Relaxed structures from a DFT study of H2 adsorbed on Ru(0001) precovered with 1.3 PhEt per nm²

They can include metastable forms and reference structures, such as a clean host or a free molecule. Learned potentials proposed many of the starting structures, and made any amorphous part.

A slab (C16H22Ru100), relaxed in rev-vdW-DF2 with the first 50 atoms held:
138
Lattice="13.5531 0 0 -6.7765 11.7373 0 0 0 25" pbc="T T F"
Ru 0 1.565 6
Ru 2.711 1.565 6
Ru 5.421 1.565 6
Ru 8.132 1.565 6
Ru 10.842 1.565 6
Ru -1.355 3.912 6
Ru 1.355 3.912 6
Ru 4.066 3.912 6
Ru 6.777 3.912 6
Ru 9.487 3.912 6
Ru -2.711 6.26 6
Ru 0 6.26 6
Ru 2.711 6.26 6
Ru 5.421 6.26 6
Ru 8.132 6.26 6
Ru -4.066 8.607 6
Ru -1.355 8.607 6
Ru 1.355 8.607 6
Ru 4.066 8.607 6
Ru 6.776 8.607 6
Ru -5.421 10.955 6
Ru -2.711 10.955 6
Ru 0 10.955 6
Ru 2.711 10.955 6
Ru 5.421 10.955 6
Ru 1.355 0.782 8.138
Ru 4.066 0.782 8.138
Ru 6.777 0.782 8.138
Ru 9.487 0.782 8.138
Ru 12.198 0.782 8.138
Ru 0 3.13 8.138
Ru 2.711 3.13 8.138
Ru 5.421 3.13 8.138
Ru 8.132 3.13 8.138
Ru 10.843 3.13 8.138
Ru -1.355 5.477 8.138
Ru 1.355 5.477 8.138
Ru 4.066 5.477 8.138
Ru 6.777 5.477 8.138
Ru 9.487 5.477 8.138
Ru -2.711 7.825 8.138
Ru 0 7.825 8.138
Ru 2.711 7.825 8.138
Ru 5.421 7.825 8.138
Ru 8.132 7.825 8.138
Ru -4.066 10.172 8.138
Ru -1.355 10.172 8.138
Ru 1.355 10.172 8.138
Ru 4.066 10.172 8.138
Ru 6.777 10.172 8.138
Ru 8.13 6.258 10.241
Ru 1.354 8.608 10.245
Ru 0.003 1.564 10.273
Ru 2.708 1.564 10.274
Ru 5.421 1.567 10.284
Ru 8.132 1.566 10.277
Ru 10.845 1.566 10.281
Ru -1.357 3.913 10.266
Ru 1.356 3.908 10.283
Ru 4.067 3.912 10.268
Ru 6.782 3.914 10.274
Ru 9.482 3.913 10.277
Ru -2.708 6.261 10.262
Ru 0.005 6.255 10.277
Ru 2.708 6.254 10.278
Ru 5.422 6.259 10.264
Ru -4.062 8.604 10.273
Ru -1.352 8.61 10.292
Ru 4.063 8.611 10.29
Ru 6.775 8.603 10.279
Ru -5.422 10.957 10.264
Ru -2.713 10.957 10.285
Ru 0 10.952 10.278
Ru 2.712 10.952 10.278
Ru 5.423 10.957 10.285
Ru 1.358 0.778 12.342
Ru 4.068 0.781 12.342
Ru 6.762 0.82 12.333
Ru 9.504 0.826 12.332
Ru 12.2 0.786 12.344
Ru -0.007 3.135 12.341
Ru 2.714 3.13 12.339
Ru 5.392 3.108 12.333
Ru 10.879 3.107 12.332
Ru -1.346 5.438 12.322
Ru 4.055 5.441 12.324
Ru -2.71 7.836 12.337
Ru 5.418 7.837 12.339
Ru -4.059 10.203 12.33
Ru 6.767 10.204 12.331
Ru 8.136 3.086 12.351
Ru 1.357 5.421 12.35
Ru 6.737 5.452 12.401
Ru 9.521 5.458 12.377
Ru -0.027 7.803 12.374
Ru 2.737 7.802 12.373
Ru 8.136 7.86 12.372
Ru -1.409 10.199 12.355
Ru 1.36 10.221 12.401
Ru 4.118 10.198 12.353
C 8.1 4.807 14.431
C 6.856 6.938 14.429
C 0.095 9.381 14.431
C 2.559 9.422 14.44
C 6.823 5.49 14.535
C 9.357 5.518 14.522
C 9.334 6.958 14.481
C 1.361 7.247 14.484
C 8.092 7.685 14.517
C 0.098 7.937 14.518
C 2.602 7.976 14.517
C 1.316 10.157 14.542
H 8.113 3.741 14.716
H 5.939 7.476 14.72
H -0.841 9.895 14.711
H 3.476 9.964 14.724
H 1.377 6.188 14.777
H -3.308 7.497 14.779
H 7.191 0.329 14.939
H 10.224 5.005 14.945
H -0.768 7.427 14.946
H 8.074 8.694 14.937
H 8.961 0.33 14.987
H 5.619 3.769 14.989
H 4.737 5.296 15.011
H 3.481 7.501 14.962
C 5.7 4.829 15.302
C 1.292 11.477 15.277
H -1.034 3.951 16.547
C 5.897 4.915 16.822
C 1.247 11.302 16.801
H 6.826 4.409 17.127
H 0.342 10.756 17.11
H -1.218 4.29 17.194
H 5.958 5.963 17.156
H 2.123 10.739 17.16
H 8.018 0.543 17.304
H 5.059 4.437 17.35
